Relaxed point defects in Bi6IrO12 (R-3)

Each is one defect in a periodic cell, named by the atoms that it adds and removes. Nearby atoms may have rearranged, and its site needn't be the most stable one. Unless it was free, the lattice is the bulk crystal's, which may come from another functional.

One O vacancy (Bi24Ir4O47, net moment 2 μB), relaxed in r2SCAN:
75
Lattice="-5.1719 -8.9581 0 10.3439 0 0 0 -23.8882 12.4389" pbc="T T T"
Bi 2.955 -2.563 0.036
Bi 6.689 -1.233 0.006
Bi 5.917 -5.136 0.057
O 3.913 -4.456 0.583
O 7.007 -3.297 0.624
O 4.587 -1.222 0.567
O -4.696 -10.486 1.045
O 6.384 -7.758 0.997
O 3.659 -8.479 1.088
O 1.582 -6.366 2.033
O -1.327 -7.167 2.092
O 9.797 -4.404 2.084
O 0.698 -13.812 2.675
O -1.828 -11.659 2.665
O 1.47 -10.209 2.658
Bi 2.31 -12.405 3.035
Bi -0.736 -9.753 3.029
Bi -1.482 -13.667 3.065
Bi 2.855 -8.622 3.126
Bi 6.991 -7.183 3.097
Ir 10.308 -5.968 3.101
Bi 5.987 -11.088 3.166
O 7.269 -9.305 3.546
O 3.997 -10.381 3.585
O -4.754 -16.529 4.106
O 3.444 -14.593 4.142
O 6.364 -13.729 4.108
O 9.948 -10.323 5.147
O -1.141 -13.043 5.165
O 1.588 -12.318 5.164
O 0.674 -19.697 5.634
O -1.789 -17.504 5.622
O 1.201 -16.473 5.599
Bi -1.459 -19.597 6.14
Ir 5.182 -20.853 6.216
Bi 2.271 -18.316 6.163
Bi 6.667 -13.181 6.225
Bi 5.911 -17.067 6.277
Bi -0.715 -15.716 6.253
Bi 2.9 -14.451 6.307
O 4.523 -13.088 6.628
O 3.917 -16.356 6.679
O 7.079 -15.264 6.689
O -4.767 -22.434 7.297
O 3.604 -20.414 7.276
O 6.325 -19.686 7.285
O -1.158 -19.062 8.253
O 1.618 -18.325 8.256
O 9.908 -16.253 8.271
O 0.635 -25.683 8.753
O -1.87 -23.501 8.797
O 1.244 -22.389 8.784
Bi 2.238 -24.289 9.211
Bi -1.498 -25.583 9.254
Bi -0.739 -21.682 9.265
Ir 0.012 -17.909 9.323
Bi 5.924 -23.02 9.411
Bi 2.905 -20.42 9.367
Bi 6.677 -19.138 9.39
O 7.049 -21.212 9.839
O 3.91 -22.333 9.862
O 4.529 -19.057 9.894
O -4.719 -28.466 10.385
O 3.581 -26.441 10.39
O 6.361 -25.697 10.376
O 1.593 -24.282 11.332
O -1.124 -25.015 11.367
O 9.939 -22.28 11.359
O 0.616 -31.667 11.945
O -1.913 -29.495 11.962
O 1.248 -28.374 11.988
Bi -1.541 -31.594 12.276
Bi -0.75 -27.688 12.345
Bi 2.227 -30.28 12.402
Ir 0.042 -23.855 12.418

One interstitial H atom (Bi12HIr2O24, net moment 1 μB), relaxed in r2SCAN with the lattice free:
39
Lattice="-5.2978 3.0825 -6.3274 5.0769 2.9687 -6.1984 -0.0118 -5.9878 -6.2324" pbc="T T T"
O 1.731 -0.302 -15.184
O -0.807 1.868 -15.094
O -1.429 -1.345 -15.017
O 0.514 -1.715 -12.976
O 1.134 1.501 -13.048
O -2.06 0.446 -12.893
Bi -1.625 -1.614 -12.595
Bi -0.876 2.238 -12.566
Bi 2.121 -0.36 -12.547
Ir -0.16 5.935 -12.456
O -4.126 -1.844 -11.469
O 0.229 4.332 -11.396
O 3.485 -2.638 -11.336
O -0.495 1.622 -10.454
O -1.182 -1.122 -10.431
O 1.535 -0.312 -10.446
Bi -0.894 -3.759 -9.654
Bi -3.058 2.657 -9.468
Bi -3.771 -1.199 -9.372
Ir -0.069 0.064 -9.373
Bi 3.559 1.278 -9.415
Bi 2.875 -2.57 -9.275
Bi 0.585 3.857 -9.286
O 0.371 -1.46 -8.271
O -1.649 0.486 -8.317
O 1.071 1.257 -8.299
H 0.613 -4.519 -7.856
O -0.228 -4.469 -7.363
O -3.622 2.536 -7.355
O 3.96 1.782 -7.222
Bi -2.341 0.479 -6.244
Bi 1.495 1.796 -6.207
Bi 0.726 -2.041 -6.135
O 1.878 -0.261 -5.757
O -1.3 -1.393 -5.675
O -0.691 1.844 -5.65
O 0.633 -1.766 -3.671
O -2.001 0.391 -3.57
O 1.187 1.46 -3.497
